Relaxed surfaces of VSiO3 (C2/c)

Miller indices refer to the conventional cell with roughly a = 9.5 Å, b = 9.0 Å, c = 5.0 Å, beta = 100.8°. A slab's termination, or an adsorbate's site, needn't be the most stable one. Unless it was free, the lattice is the bulk crystal's, which may come from another functional.

A (110) slab with OH added as an adsorbate (1 H, 25 O, 8 Si and 8 V atoms, net moment 1 μB), relaxed in r2SCAN with the first 30 atoms held:
42
Lattice="4.9398 0 0 0.836 6.5012 0 0 0 27.0746" pbc="T T F"
O 3.5 1.029 6.025
V 3.837 5.749 6.542
O 3.032 3.683 6.666
Si 3.603 2.232 7.06
O 2.067 6.284 7.374
O 5.209 2.359 7.582
V 1.324 4.378 7.619
Si 1.153 1.11 8.296
O 2.704 1.753 8.435
O 4.516 5.26 8.376
O 2.268 4.425 9.644
O 0.516 0.846 9.73
Si 3.845 4.967 9.785
O 4.738 3.696 10.405
V 3.708 1.667 10.506
O 3.831 6.184 10.852
Si 1.366 3.879 10.954
O 1.982 2.49 11.391
V 1.236 0.575 11.668
O 1.351 5.06 12.066
O 4.424 1.442 12.508
V 4.539 5.927 12.907
O 3.794 4.012 13.183
Si 4.409 2.622 13.62
O 1.945 0.317 13.722
V 2.067 4.835 14.068
O 1.037 2.805 14.169
Si 1.93 1.534 14.789
O 5.259 5.655 14.844
O 3.508 2.076 14.93
O 3.071 4.725 16.092
O 1.27 1.216 16.208
Si 4.605 5.39 16.265
V 4.488 2.089 17.028
O 0.569 4.175 17.003
O 3.637 0.211 17.174
Si 2.177 4.308 17.474
O 2.72 2.853 17.908
V 1.951 0.884 18.049
O 2.349 5.562 18.453
O 0.391 1.713 18.861
H 0.464 2.383 19.544

A (110) slab with OH added as an adsorbate (1 H, 25 O, 8 Si and 8 V atoms, net moment 1 μB), relaxed in r2SCAN with the first 30 atoms held:
42
Lattice="4.9398 0 0 0.836 6.5012 0 0 0 27.0746" pbc="T T F"
O 3.5 1.029 6.025
V 3.837 5.749 6.542
O 3.032 3.683 6.666
Si 3.603 2.232 7.06
O 2.067 6.284 7.374
O 5.209 2.359 7.582
V 1.324 4.378 7.619
Si 1.153 1.11 8.296
O 2.704 1.753 8.435
O 4.516 5.26 8.376
O 2.268 4.425 9.644
O 0.516 0.846 9.73
Si 3.845 4.967 9.785
O 4.738 3.696 10.405
V 3.708 1.667 10.506
O 3.831 6.184 10.852
Si 1.366 3.879 10.954
O 1.982 2.49 11.391
V 1.236 0.575 11.668
O 1.351 5.06 12.066
O 4.424 1.442 12.508
V 4.539 5.927 12.907
O 3.794 4.012 13.183
Si 4.409 2.622 13.62
O 1.945 0.317 13.722
V 2.067 4.835 14.068
O 1.037 2.805 14.169
Si 1.93 1.534 14.789
O 5.259 5.655 14.844
O 3.508 2.076 14.93
O 3.063 4.718 16.092
O 1.271 1.217 16.205
Si 4.604 5.365 16.264
O 0.563 4.139 16.981
V 4.49 2.064 17.05
O 3.649 0.177 17.191
Si 2.162 4.295 17.479
O 2.72 2.839 17.89
V 1.963 0.881 18.026
O 2.307 5.563 18.438
O 0.443 1.728 18.876
H 4.929 1.266 19.585

A (110) slab (24 O, 8 Si and 8 V atoms), relaxed in r2SCAN with the first 30 atoms held:
40
Lattice="4.9398 0 0 0.836 6.5012 0 0 0 27.0746" pbc="T T F"
O 3.5 1.029 6.025
V 3.837 5.749 6.542
O 3.032 3.683 6.666
Si 3.603 2.232 7.06
O 2.067 6.284 7.374
O 5.209 2.359 7.582
V 1.324 4.378 7.619
Si 1.153 1.11 8.296
O 2.704 1.753 8.435
O 4.516 5.26 8.376
O 2.268 4.425 9.644
O 0.516 0.846 9.73
Si 3.845 4.967 9.785
O 4.738 3.696 10.405
V 3.708 1.667 10.506
O 3.831 6.184 10.852
Si 1.366 3.879 10.954
O 1.982 2.49 11.391
V 1.236 0.575 11.668
O 1.351 5.06 12.066
O 4.424 1.442 12.508
V 4.539 5.927 12.907
O 3.794 4.012 13.183
Si 4.409 2.622 13.62
O 1.945 0.317 13.722
V 2.067 4.835 14.068
O 1.037 2.805 14.169
Si 1.93 1.534 14.789
O 5.259 5.655 14.844
O 3.508 2.076 14.93
O 3.071 4.748 16.138
O 1.258 1.241 16.198
Si 4.621 5.391 16.277
V 4.451 2.123 16.955
O 0.566 4.142 16.992
O 3.706 0.217 17.199
Si 2.171 4.269 17.512
O 2.743 2.818 17.908
V 1.935 0.753 18.033
O 2.273 5.471 18.548

A (110) slab (24 O, 8 Si and 8 V atoms), relaxed in HSE06+D4 with the first 30 atoms held:
40
Lattice="4.9398 0 0 0.836 6.5012 0 0 0 27.0746" pbc="T T F"
O 3.5 1.029 6.025
V 3.837 5.749 6.542
O 3.032 3.683 6.666
Si 3.603 2.232 7.06
O 2.067 6.284 7.374
O 5.209 2.359 7.582
V 1.324 4.378 7.619
Si 1.153 1.11 8.296
O 2.704 1.753 8.435
O 4.516 5.26 8.376
O 2.268 4.425 9.644
O 0.516 0.846 9.73
Si 3.845 4.967 9.785
O 4.738 3.696 10.405
V 3.708 1.667 10.506
O 3.831 6.184 10.852
Si 1.366 3.879 10.954
O 1.982 2.49 11.391
V 1.236 0.575 11.668
O 1.351 5.06 12.066
O 4.424 1.442 12.508
V 4.539 5.927 12.907
O 3.794 4.012 13.183
Si 4.409 2.622 13.62
O 1.945 0.317 13.722
V 2.067 4.835 14.068
O 1.037 2.805 14.169
Si 1.93 1.534 14.789
O 5.259 5.655 14.844
O 3.508 2.076 14.93
O 3.09 4.742 16.138
O 1.265 1.249 16.197
Si 4.638 5.385 16.277
V 4.438 2.13 16.898
O 0.583 4.134 16.977
O 3.749 0.208 17.196
Si 2.186 4.266 17.509
O 2.743 2.81 17.899
V 1.99 0.743 18.021
O 2.291 5.455 18.546

A (110) slab with OH added as an adsorbate (1 H, 25 O, 8 Si and 8 V atoms, net moment 1 μB), relaxed in HSE06+D4 with the first 30 atoms held:
42
Lattice="4.9398 0 0 0.836 6.5012 0 0 0 27.0746" pbc="T T F"
O 3.5 1.029 6.025
V 3.837 5.749 6.542
O 3.032 3.683 6.666
Si 3.603 2.232 7.06
O 2.067 6.284 7.374
O 5.209 2.359 7.582
V 1.324 4.378 7.619
Si 1.153 1.11 8.296
O 2.704 1.753 8.435
O 4.516 5.26 8.376
O 2.268 4.425 9.644
O 0.516 0.846 9.73
Si 3.845 4.967 9.785
O 4.738 3.696 10.405
V 3.708 1.667 10.506
O 3.831 6.184 10.852
Si 1.366 3.879 10.954
O 1.982 2.49 11.391
V 1.236 0.575 11.668
O 1.351 5.06 12.066
O 4.424 1.442 12.508
V 4.539 5.927 12.907
O 3.794 4.012 13.183
Si 4.409 2.622 13.62
O 1.945 0.317 13.722
V 2.067 4.835 14.068
O 1.037 2.805 14.169
Si 1.93 1.534 14.789
O 5.259 5.655 14.844
O 3.508 2.076 14.93
O 3.078 4.716 16.084
O 1.27 1.209 16.203
Si 4.605 5.39 16.256
V 4.481 2.101 16.986
O 0.573 4.183 16.99
O 3.625 0.214 17.156
Si 2.18 4.297 17.455
O 2.713 2.839 17.882
V 1.95 0.86 18.021
O 2.361 5.551 18.431
O 0.408 1.695 18.815
H 0.501 2.366 19.491

A (001) slab (36 O, 12 Si and 12 V atoms), relaxed in r2SCAN+U:
60
Lattice="6.5661 0 0 -0.4192 6.5527 0 0 0 28.3693" pbc="T T F"
O 1.947 3.595 7.458
O 6.26 1.303 7.645
O 3.675 5.702 7.674
Si 5.12 2.464 7.832
V 1.763 1.695 8.103
V 5.518 5.864 8.073
Si 2.365 4.916 8.229
O 1.121 6.023 8.433
O 5.568 3.884 8.503
O 3.984 1.79 8.91
O 2.767 4.37 9.823
O 1.192 2.197 10.015
O 5.092 6.404 9.984
Si 4.353 0.975 10.305
V 1.059 0.15 10.467
V 4.908 4.319 10.507
Si 1.634 3.556 10.719
O 3.057 0.426 11.029
O 0.412 4.595 11.007
O 5.04 2.126 11.311
O 2.377 3.212 12.189
O 0.427 0.733 12.438
O 4.369 4.909 12.45
Si 5.817 1.808 12.756
V 2.485 1.039 12.961
V -0.187 5.173 12.963
Si 3.053 4.391 13.167
O 6.256 3.148 13.477
O 1.913 5.509 13.459
O 4.679 1.073 13.747
O 3.414 3.652 14.625
O 1.836 1.577 14.896
O 5.761 5.768 14.914
Si 5.04 0.333 15.206
V 5.607 3.686 15.412
V 1.295 6.105 15.41
Si 2.276 2.917 15.617
O 1.099 3.992 15.934
O 3.304 6.368 15.923
O 5.716 1.512 16.185
O 3.053 2.599 17.062
O 5.036 4.298 17.344
O 1.115 0.13 17.366
Si 6.459 1.168 17.654
V 3.185 0.405 17.866
V 0.468 4.575 17.905
Si 3.74 3.75 18.068
O 0.335 2.528 18.358
O 2.582 4.874 18.39
O 5.326 0.354 18.55
O 4.11 2.934 19.462
O 2.526 0.839 19.87
O -0.012 5.253 19.94
Si 5.31 6.361 20.144
V 6.331 3.029 20.271
V 2.157 5.413 20.301
Si 2.974 2.26 20.541
O 1.834 3.421 20.728
O 4 5.574 20.699
O 6.148 1.129 20.915

A (011) slab (60 O, 20 Si and 20 V atoms), relaxed in r2SCAN+U:
100
Lattice="9.5776 0 0 -0.8872 10.2308 0 0 0 25.3807" pbc="T T F"
O 1.054 6.885 7.344
O 6.532 0.553 7.869
V 5.704 2.25 7.921
O 5.943 6.093 7.869
Si 6.528 7.566 7.905
O 2.596 8.979 8.061
O 8.009 3.015 8.302
O 8.11 7.582 8.325
Si 2.101 7.473 8.374
V 0.051 1.699 8.541
V -0.219 6.051 8.465
O 1.46 0.148 8.736
O 3.911 1.424 8.698
O 0.948 4.518 8.668
Si 3.05 0.081 8.909
O 3.364 6.69 8.89
V 4.648 5.197 9.09
O 5.801 8.529 9.157
Si 6.086 10.159 9.244
O 5.836 3.488 9.507
O 8.546 0.213 9.561
Si 7.483 3.579 9.704
V -0.574 8.856 9.78
O 0.966 7.251 9.896
Si 1.584 3.932 10.014
O 7.857 5.207 9.98
O 1.091 2.422 10.161
O 3.21 4.024 10.223
V 4.249 7.801 10.466
O 2.594 9.727 10.461
O 6.162 0.51 10.602
V 4.49 2.314 10.61
O 5.505 6.098 10.799
O 8.028 2.851 11.019
Si 7.103 6.197 11.094
O 7.837 7.6 11.087
O 0.91 4.929 11.237
V 9.367 1.268 11.255
Si 1.319 6.511 11.382
O 0.231 9.796 11.571
O 2.885 6.707 11.68
Si 1.808 10.057 11.871
V 4.106 4.915 11.974
O 2.984 1.45 12.147
Si 5.602 10.151 12.135
O 5.046 8.667 12.186
O 5.346 3.279 12.281
O 8.076 0.057 12.433
V 8.886 3.922 12.608
O 7.317 5.54 12.654
O 0.487 7.03 12.728
V 8.496 8.647 12.774
O 0.616 2.282 12.948
O 2.459 9.29 13.1
O 5.707 0.888 13.234
Si 2.202 2.418 13.246
O 2.758 3.902 13.196
V 3.698 7.654 13.408
Si 5.996 2.512 13.511
O 4.919 5.862 13.701
O 7.573 2.773 13.811
Si 6.485 6.058 14
V 8.902 1.07 14.126
O 6.894 7.641 14.145
O -0.033 4.969 14.295
Si 0.702 6.373 14.288
O -0.223 9.718 14.363
O 2.299 6.471 14.583
V 4.202 0.024 14.772
O 2.529 1.829 14.779
O 5.21 2.842 14.921
V 3.555 4.768 14.915
O 4.594 8.545 15.158
O 6.713 10.147 15.22
O -0.052 7.362 15.402
Si 6.221 8.638 15.368
O 6.838 5.318 15.486
V 8.378 3.714 15.602
Si 0.321 8.99 15.678
O 0.145 2.126 15.821
O 1.969 9.081 15.875
Si 1.718 2.41 16.137
O 2.003 4.04 16.224
V 3.156 7.372 16.291
Si 5.641 2.258 16.473
O 4.44 5.879 16.492
O 7.232 2.19 16.646
O 4.78 0.915 16.684
O 6.856 8.052 16.714
V 8.641 0.639 16.84
V 8.023 6.518 16.917
Si 5.703 5.096 17.008
O -0.305 4.987 17.057
O -0.205 9.554 17.08
O 5.208 3.59 17.321
V 2.987 0.089 17.46
O 2.159 1.785 17.512
Si 1.276 5.003 17.476
O 1.862 6.476 17.513
O 6.75 5.684 18.038

A (021) slab (48 O, 16 Si and 16 V atoms), relaxed in r2SCAN+U:
80
Lattice="7.704 0 0 2.8534 8.2586 0 0 0 28.2131" pbc="T T F"
V 3.978 3.945 7.551
O 9.15 6.113 7.713
O 4.449 5.724 8.062
V 9.778 7.857 8.35
O 7.444 4.156 8.518
O 2.346 3.764 8.613
O 5.169 2.806 8.687
Si 8.892 4.926 8.762
Si 6.666 7.965 9.076
O 7.575 1.557 9.156
Si 6.688 2.923 9.224
O 2.852 0.974 9.489
O 8.187 8.173 9.544
Si 4.487 6.161 9.575
O 3.478 7.422 9.834
O 6.024 6.648 9.956
V 3.493 2.868 10.095
O 8.838 5.49 10.288
V 1.204 1.031 10.535
O 4.083 4.999 10.711
O 6.528 3.303 10.873
V 9.406 7.328 11.048
O 1.772 2.801 11.365
V 7.15 5.469 11.471
O 4.633 1.665 11.809
O 7.272 0.983 11.888
O 2.349 0.254 12.086
Si 6.198 2.209 12.074
O 7.701 7.354 12.339
Si 4.021 5.327 12.356
Si 3.877 0.375 12.55
O 3.032 6.592 12.599
Si 1.749 3.471 12.81
O 5.515 5.516 12.84
O 8.436 4.711 13.016
O 3.315 3.998 13.092
V 0.766 0.196 13.481
O 6.188 2.882 13.511
V 9.043 6.607 13.897
O 1.41 2.359 14.018
O 3.831 0.718 14.195
V 6.755 4.728 14.316
O 6.756 0.194 14.702
V 4.475 2.881 14.732
O 4.779 7.337 15.12
O 7.362 6.624 15.196
O 2.579 5.819 15.373
Si 6.345 7.863 15.403
O 5.062 4.743 15.614
Si 1.364 2.702 15.663
O 8.097 3.98 15.874
Si 4.073 6.007 15.857
Si 6.747 0.867 16.139
O 2.892 2.822 16.127
O 5.673 2.093 16.325
O 0.608 1.411 16.404
V 8.648 5.866 16.742
O 3.469 0.275 16.847
V 6.393 4.007 17.165
O 9.271 8.032 17.34
O 4.011 6.336 17.502
V 4.036 2.046 17.678
O 6.96 5.845 17.925
V 1.748 0.209 18.118
O 2.07 4.687 18.257
O 4.617 3.913 18.379
Si 3.607 5.174 18.638
O 2.389 2.103 18.723
O 7.611 3.162 18.669
Si 6.257 0.153 18.989
O 5.37 1.519 19.057
Si 1.429 3.37 19.137
O 7.776 0.271 19.526
Si 6.906 6.409 19.451
O 5.748 7.571 19.599
O 8.354 7.178 19.695
V 6.02 3.478 19.862
O 3.646 5.611 20.15
O 6.649 5.222 20.499
V 4.117 7.39 20.662

A (11-1) slab (36 O, 12 Si and 12 V atoms), relaxed in r2SCAN+U:
60
Lattice="6.5661 0 0 -0.2279 7.7006 0 0 0 27.0634" pbc="T T F"
Si 3 6.725 7.228
O 2.558 0.543 7.383
O 1.89 5.679 7.854
V -0.182 6.163 8.048
O 4.451 6.842 7.956
O 1.397 2.762 8.425
Si 1.785 1.234 8.636
O 0.531 0.232 9.02
O 4.002 3.98 9.041
V 5.03 0.735 9.342
V 2.11 4.321 9.286
O -0.061 4.831 9.626
O 2.898 1.203 9.903
Si 5.214 3.88 10.087
O 5.681 2.385 10.404
O 2.529 5.901 10.558
V 0.521 6.545 10.787
O 4.963 7.104 10.953
Si 2.525 1.596 11.478
O 1.883 3.139 11.47
O 4.602 4.558 11.53
Si 3.845 6.033 11.47
O 1.364 0.544 11.918
V 5.832 1.133 12.085
O 3.834 1.641 12.369
O 0.663 5.323 12.469
Si 1.102 3.831 12.774
O 3.456 6.439 13.043
O -0.079 2.814 13.236
V 4.423 3.372 13.43
V 1.268 6.971 13.632
O 5.771 7.529 13.826
O 2.235 3.904 14.02
Si 4.59 6.512 14.288
O 5.028 5.02 14.594
O 2.085 1.001 14.693
V 0.087 1.509 14.978
O 4.555 2.098 15.144
O 1.089 5.785 15.532
Si 3.394 1.047 15.585
Si 1.847 4.31 15.593
O 3.808 7.204 15.592
O 0.728 3.239 16.109
V 5.171 3.797 16.276
O 3.162 4.442 16.504
O 0.238 0.257 16.659
Si 0.477 6.463 16.975
O 3.021 1.439 17.159
O 5.752 5.512 17.437
V 0.89 1.907 17.721
V 3.582 6.022 17.776
O 5.388 2.41 18.043
O 1.689 6.363 18.021
Si 4.134 1.408 18.427
O 4.294 7.581 18.638
V 5.873 4.18 19.015
O 1.24 3.501 19.106
O 3.802 4.664 19.209
O 3.362 2.1 19.68
Si 2.691 3.618 19.835

A (100) slab (36 O, 12 Si and 12 V atoms), relaxed in r2SCAN+U:
60
Lattice="4.9734 0 0 0 8.9845 0 0 0 28.696" pbc="T T F"
V 1.207 0.871 7.69
V 1.217 6.513 7.805
O 1.97 2.467 8.306
O 4.332 6.562 8.288
O 4.465 0.803 8.513
O 4.866 4.077 8.65
O 1.893 8.192 8.554
O 2.32 4.986 8.668
Si 1.389 3.662 9.147
Si 3.891 5.288 9.14
Si 4.424 0.812 10.102
Si 1.953 8.212 10.181
O 1.031 0.529 10.675
O 3.519 8.478 10.654
O 3.82 2.084 10.835
O 1.398 3.624 10.772
O 3.866 5.355 10.765
O 1.339 6.886 10.8
V 2.087 2.034 12.015
V 4.589 3.651 11.973
V 2.101 5.325 11.976
V 4.569 6.954 12.001
O 0.326 2.093 13.185
O 2.83 3.671 13.182
O 0.34 5.327 13.18
O 2.811 6.9 13.167
O 3.138 0.506 13.397
O 0.651 8.476 13.394
Si 4.707 0.806 13.893
Si 2.221 8.179 13.895
Si 2.829 3.686 14.804
Si 0.342 5.298 14.802
O 4.398 3.987 15.301
O 1.911 5.001 15.303
O 4.706 0.822 15.516
O 2.236 2.4 15.513
O 4.725 6.577 15.531
O 2.222 8.15 15.518
V 2.946 0.842 16.724
V 0.475 2.458 16.683
V 2.966 6.523 16.696
V 0.461 8.152 16.721
O 1.165 0.869 17.926
O 3.715 2.408 17.863
O 1.223 6.591 17.897
O 3.67 8.122 17.932
O 1.531 3.963 18.022
O 4.016 4.999 18.044
Si 0.608 5.265 18.516
Si 3.111 3.68 18.596
Si 1.175 0.83 19.551
Si 3.646 8.188 19.557
O 2.67 0.413 20.049
O 0.243 8.49 20.029
O 0.668 5.285 20.143
O 3.07 3.689 20.185
O 0.593 2.024 20.393
O 3.205 6.914 20.409
V 1.348 6.964 20.892
V 1.355 3.622 21.007

A (131) slab (60 O, 20 Si and 20 V atoms, net moment 2 μB), relaxed in r2SCAN+U:
100
Lattice="7.704 0 0 -2.1913 11.3428 0 0 0 28.8686" pbc="T T F"
V -1.145 8.17 7.682
O 4.184 10.057 8.418
O 2.399 5.367 8.512
O 0.037 6.735 8.458
O 2.361 8.049 8.646
O 4.976 7.527 8.661
O -0.597 9.701 8.681
Si 1.587 6.657 8.958
Si 3.83 8.648 9.105
V 6.928 0.265 9.516
V 3.692 4.558 9.71
V 6.212 6.403 9.889
Si 3.834 0.197 10.3
Si -0.556 9.685 10.254
O 1.439 6.601 10.671
O 3.786 8.8 10.726
O 0.985 10.03 10.749
O 5.356 0.256 10.809
O 5.105 3.248 10.783
O -0.133 1.993 10.865
O -1.571 10.816 10.86
O 2.861 1.285 11.044
O -0.344 4.673 10.97
O 4.515 5.915 11.008
O -0.976 8.246 11.011
O 2.319 4.128 11.116
Si 6.606 3.214 11.318
Si 1.175 5.18 11.499
V 2.101 8.45 11.858
V 4.361 10.346 11.98
V 1.201 1.066 12.062
V 3.512 2.887 12.201
Si 4.429 6.161 12.573
Si -1.018 8.087 12.686
O 6.518 3.138 13.021
O 5.99 6.602 13.007
O 1.063 5.445 13.065
O 3.395 7.282 13.11
O 0.476 8.153 13.195
O 2.661 10.018 13.226
O 7.273 0.626 13.335
O 5.692 9.227 13.269
O 0.163 11.216 13.299
O 1.748 2.512 13.408
O 4.098 4.753 13.412
O 4.637 1.29 13.456
Si 1.685 11.182 13.789
Si 6.196 1.737 13.872
V -0.588 5.035 14.226
V 1.711 6.943 14.362
V 4.002 8.847 14.508
V -1.402 10.758 14.636
Si 1.708 2.714 14.987
Si 4.028 4.61 15.079
O 3.264 3.16 15.412
O 6.157 1.943 15.451
O 0.631 3.823 15.527
O 1.613 11.038 15.455
O 5.552 4.573 15.567
O 3.051 5.771 15.645
O 0.022 6.563 15.6
O 5.236 7.637 15.672
O 1.383 1.313 15.837
O 2.317 8.509 15.759
O 4.649 10.348 15.797
O -0.278 9.19 15.861
Si -0.973 7.705 16.18
Si 1.282 9.631 16.296
V 4.389 1.563 16.651
V 6.699 3.383 16.802
V 1.351 5.433 16.888
V 3.608 7.34 17.014
Si 4.535 10.615 17.363
Si 1.294 1.238 17.54
O 5.585 0.326 17.742
O 5.05 3.165 17.82
O -1.015 7.55 17.855
O 1.197 9.884 17.861
O -1.651 11.125 17.894
O 0.328 2.464 17.989
O -0.429 4.976 18.002
O 2.793 1.205 18.075
O 2.558 4.208 18.115
O 4.728 5.766 18.117
O 1.917 6.995 18.139
O 4.27 9.195 18.193
Si 4.09 4.252 18.591
Si 6.267 6.112 18.611
V -0.502 9.391 18.976
V 2.021 11.251 19.148
V 0.96 4.199 19.351
Si 1.878 7.146 19.759
Si 4.119 9.142 19.904
O 6.319 6.093 20.184
O 3.346 7.75 20.218
O 0.729 8.264 20.207
O 3.308 10.434 20.348
O 1.532 5.734 20.447
O 5.67 9.063 20.405
V -0.857 7.63 21.187

A (11-2) slab (60 O, 20 Si and 20 V atoms), relaxed in r2SCAN+U:
100
Lattice="6.5661 0 0 0.1913 13.4223 0 0 0 27.905" pbc="T T F"
Si 3.012 7.649 7.286
O 1.919 6.448 7.522
V 6.415 6.878 7.88
O 2.341 9.059 7.871
O 4.467 7.541 8.01
O 3.998 4.349 8.188
V 2.148 4.769 8.673
O 6.523 5.112 8.921
O 5.888 2.561 9.004
Si 5.262 4.026 9.11
O 0.308 8.282 9.332
Si 1.554 9.361 9.263
O 1.14 10.877 9.513
Si 2.584 1.538 9.648
V 4.805 8.67 9.801
O 1.382 0.446 9.858
V 5.929 0.992 10.106
O 1.967 3.03 10.207
O 2.592 5.971 10.241
O 3.944 1.3 10.496
O 2.666 8.954 10.462
O 3.683 11.807 10.509
V 0.559 6.416 10.578
O 4.651 4.305 10.703
V 1.803 12.102 10.833
O 5.032 6.907 10.93
Si 3.912 5.736 11.104
O 5.444 9.949 11.306
O 6.198 12.558 11.271
Si 4.945 11.467 11.443
Si 1.144 3.235 11.641
O 6.514 2.119 11.736
O 0.693 4.742 11.817
V 4.442 2.606 12.109
Si 2.288 8.834 12.075
O 1.132 7.694 12.184
V 5.607 8.219 12.519
O 1.628 10.301 12.538
O 2.272 13.229 12.525
O 3.492 5.628 12.717
O 2.262 2.885 12.847
O 3.6 8.602 12.934
V 0.078 0.329 12.963
O 4.353 11.666 13.038
O 4.517 0.853 13.325
V 1.29 5.947 13.427
Si 3.594 13.087 13.431
O 5.054 3.793 13.734
O 5.794 6.419 13.771
Si 4.619 5.307 13.917
Si 0.844 10.554 13.987
O 6.234 9.442 14.133
O 0.408 12.067 14.171
Si 1.869 2.773 14.474
V 4.172 9.914 14.477
O 0.754 1.585 14.579
V 5.193 2.11 14.942
O 1.109 4.194 14.867
O 1.863 7.26 14.97
O 3.201 12.975 15.058
O 1.97 10.232 15.188
O 3.19 2.631 15.38
O 3.834 5.56 15.367
V 6.421 7.642 15.386
O 4.33 8.167 15.721
Si 3.174 7.027 15.829
V 1.021 13.255 15.795
O 4.77 11.119 16.088
O 5.323 0.32 16.168
Si 4.318 12.626 16.264
Si 0.518 4.393 16.461
O 5.83 3.302 16.634
O 6.584 5.911 16.599
Si 1.551 10.125 16.8
O 0.431 8.954 16.975
V 3.659 3.758 17.072
O 0.812 11.556 17.202
V 4.904 9.444 17.327
O 1.327 1.138 17.409
O 1.779 4.053 17.396
O 2.796 6.906 17.442
O 2.871 9.89 17.663
O 3.496 12.831 17.697
V 5.908 1.446 17.799
O 3.889 1.991 18.047
V 0.657 7.19 18.103
Si 2.687 0.9 18.257
O 4.323 4.983 18.391
Si 3.908 6.499 18.641
O 5.154 7.578 18.572
Si 0.201 11.834 18.795
O 6.141 13.299 18.901
O 5.507 10.748 18.984
V 3.316 11.091 19.232
O 1.466 11.512 19.717
O 0.995 8.318 19.895
O 3.121 6.8 20.033
V 5.613 8.982 20.025
O 3.544 9.412 20.382
Si 2.45 8.211 20.619

A (011) slab (60 O, 20 Si and 20 V atoms), relaxed in r2SCAN+U with the first 37 atoms held:
100
Lattice="9.5776 0 0 -0.8872 10.2308 0 0 0 25.1359" pbc="T T F"
V 4.567 2.371 10.643
O 6.123 0.655 10.681
O 5.432 6.195 10.78
O 8.068 2.944 10.915
Si 7.027 6.311 11.052
O 7.624 7.777 11.068
V 9.356 1.324 11.214
O 0.89 4.877 11.168
Si 1.22 6.506 11.41
O 0.2 9.846 11.578
O 2.815 6.671 11.654
Si 1.795 10.011 11.822
V 4.123 4.962 12.018
O 3.011 1.408 12.064
O 4.968 8.74 12.164
Si 5.565 10.206 12.18
O 5.411 3.342 12.317
O 8.047 0.091 12.452
V 8.912 3.915 12.589
O 7.356 5.631 12.551
O 0.447 6.941 12.83
V 8.469 8.657 12.792
O 0.643 2.25 12.929
O 2.392 9.23 13.063
Si 2.238 2.366 13.2
O 2.836 3.832 13.217
O 5.679 0.932 13.316
V 3.68 7.609 13.363
Si 6.008 2.561 13.558
O 4.989 5.901 13.726
O 7.604 2.726 13.803
Si 6.584 6.066 13.971
V 8.912 1.017 14.167
O 6.913 7.694 14.213
O 0.179 4.794 14.312
Si 0.776 6.261 14.329
O -0.265 9.628 14.466
O 4.288 3.903 7.369
O 0.804 6.787 7.435
V 5.053 2.359 7.916
Si 6.488 7.69 7.937
O 6.476 1.063 8.003
O 5.807 6.251 7.973
O 2.376 8.834 8.06
V -0.481 5.623 8.196
O 8.348 3.605 8.262
O 8.059 7.498 8.329
V 0.075 1.805 8.509
Si 1.883 7.316 8.474
O 1.151 4.636 8.615
O 1.338 0.147 8.716
O 3.755 1.312 8.793
V 4.539 5.084 8.771
O 3.244 6.61 8.907
Si 2.016 10.165 8.913
O 5.686 8.781 9.044
Si 6.897 0.171 9.25
O 5.897 3.469 9.406
O 8.493 0.344 9.51
Si 7.508 3.716 9.641
V -0.685 8.872 9.77
Si 1.66 3.969 9.968
O 7.806 5.338 9.965
O 0.904 7.342 10.012
O 1.142 2.461 10.1
O 3.299 4.057 10.213
V 4.155 7.833 10.43
O 2.55 9.621 10.425
O 2.371 6.405 14.6
O 2.558 1.716 14.722
V 3.25 10.192 14.756
V 3.659 4.713 14.948
O 5.251 2.964 14.977
O 4.516 8.525 15.115
O 7.16 5.248 15.229
O 6.676 10.115 15.306
O -0.017 7.215 15.431
Si 6.139 8.601 15.433
V 8.457 3.679 15.575
O 0.167 2.078 15.831
Si 0.262 8.854 15.771
O 1.916 9.015 15.98
Si 1.769 2.251 16.107
O 2.096 3.866 16.273
V 3.185 7.273 16.347
Si 5.708 2.338 16.49
O 4.956 0.915 16.594
O 7.32 2.317 16.579
O 4.439 5.72 16.623
O 6.524 7.92 16.815
V 8.645 0.576 16.869
V 7.866 6.402 16.866
O -0.326 4.737 17.019
O -0.475 9.306 17.106
O 2.172 1.486 17.427
Si 1.264 4.837 17.439
V 3.393 0.039 17.458
O 5.202 3.469 17.546
Si 5.591 5.086 17.539
O 1.832 6.307 17.493
